Relaxed structures from a DFT study of PF adsorbed on Al/Co-terminated CoAl(110)

They can include metastable forms and reference structures, such as a clean host or a free molecule. Learned potentials proposed many of the starting structures, and made any amorphous part.

A slab (Al32Co32FP), relaxed in rev-vdW-DF2 with the first 32 atoms held:
66
Lattice="9.8332 0 0 -3.2777 9.2708 0 0 0 22.5" pbc="T T F"
Al 0 0 6
Co 2.458 0 6
Al 4.917 0 6
Co 7.375 0 6
Co -0.819 2.318 6
Al 1.639 2.318 6
Co 4.097 2.318 6
Al 6.555 2.318 6
Al -1.639 4.635 6
Co 0.819 4.635 6
Al 3.278 4.635 6
Co 5.736 4.635 6
Co -2.458 6.953 6
Al 0 6.953 6
Co 2.458 6.953 6
Al 4.917 6.953 6
Co 0.819 1.159 8.007
Al 3.278 1.159 8.007
Co 5.736 1.159 8.007
Al 8.194 1.159 8.007
Al 0 3.477 8.007
Co 2.458 3.477 8.007
Al 4.917 3.477 8.007
Co 7.375 3.477 8.007
Co -0.819 5.794 8.007
Al 1.639 5.794 8.007
Co 4.097 5.794 8.007
Al 6.555 5.794 8.007
Al -1.639 8.112 8.007
Co 0.819 8.112 8.007
Al 3.278 8.112 8.007
Co 5.736 8.112 8.007
Co 7.356 0.011 10.02
Al 1.64 2.317 10.002
Co 4.115 2.303 10.019
Al 6.556 2.317 10.011
Co 8.997 2.332 10.02
Co 0.815 4.636 9.996
Al 3.27 4.641 10.012
Co 5.756 4.623 10.02
Al -1.626 4.653 10.014
Co -2.454 6.948 9.997
Al 0.001 6.953 10.019
Co 2.456 6.957 9.996
Al 4.917 6.953 10.002
Al -3.269 9.264 10.012
Co -0.814 9.269 9.997
Al 1.627 9.253 10.014
Co 0.853 1.171 11.926
Co 2.428 3.464 11.926
Co 4.099 5.827 11.926
Co 5.736 8.076 11.926
Co 5.748 1.171 12.02
Co 7.367 3.461 12.02
Co -0.812 5.803 11.952
Co 0.814 8.102 11.952
Al 8.302 1.083 12.091
Al 3.277 1.161 12.148
Al 0.004 3.474 12.148
Al 4.812 3.55 12.092
Al 1.651 5.786 12.141
Al 6.554 5.794 12.148
Al -1.648 8.119 12.141
Al 3.282 8.109 12.148
P 6.558 2.316 13.536
F 6.556 2.317 15.145

A slab (Al32Co32FP), relaxed in rev-vdW-DF2 with the first 32 atoms held:
66
Lattice="9.8332 0 0 -3.2777 9.2708 0 0 0 22.5" pbc="T T F"
Al 0 0 6
Co 2.458 0 6
Al 4.917 0 6
Co 7.375 0 6
Co -0.819 2.318 6
Al 1.639 2.318 6
Co 4.097 2.318 6
Al 6.555 2.318 6
Al -1.639 4.635 6
Co 0.819 4.635 6
Al 3.278 4.635 6
Co 5.736 4.635 6
Co -2.458 6.953 6
Al 0 6.953 6
Co 2.458 6.953 6
Al 4.917 6.953 6
Co 0.819 1.159 8.007
Al 3.278 1.159 8.007
Co 5.736 1.159 8.007
Al 8.194 1.159 8.007
Al 0 3.477 8.007
Co 2.458 3.477 8.007
Al 4.917 3.477 8.007
Co 7.375 3.477 8.007
Co -0.819 5.794 8.007
Al 1.639 5.794 8.007
Co 4.097 5.794 8.007
Al 6.555 5.794 8.007
Al -1.639 8.112 8.007
Co 0.819 8.112 8.007
Al 3.278 8.112 8.007
Co 5.736 8.112 8.007
Al 0.025 0.005 10.003
Co 7.403 0.04 9.951
Co -0.819 2.318 9.983
Al 1.642 2.293 10.003
Co 4.097 2.318 10.013
Al 6.552 2.343 10.003
Co 0.791 4.595 9.95
Al 3.267 4.637 10.048
Al 8.17 4.63 10.003
Co 5.697 4.663 10.031
Al 0.004 6.944 10.048
Co -2.458 6.953 10.013
Co 2.458 6.953 10.017
Al 4.912 6.962 10.048
Co -0.78 9.243 10.031
Al 1.649 9.269 10.048
Co 0.859 1.131 11.939
Co 5.757 1.263 11.934
Co 2.437 3.372 11.934
Co 7.335 3.505 11.939
Co -0.911 5.739 11.934
Co 5.827 8.167 11.934
Al 1.475 5.563 11.961
Al 3.44 8.343 11.963
Al 8.241 1.225 12.149
Al -0.047 3.41 12.148
Co 3.963 5.888 12.099
Co 0.954 8.017 12.099
Al 3.317 1.105 12.168
Al 4.877 3.53 12.167
Al 6.491 5.814 12.168
Al -1.575 8.093 12.168
P 2.458 6.951 13.486
F 2.453 6.949 15.102
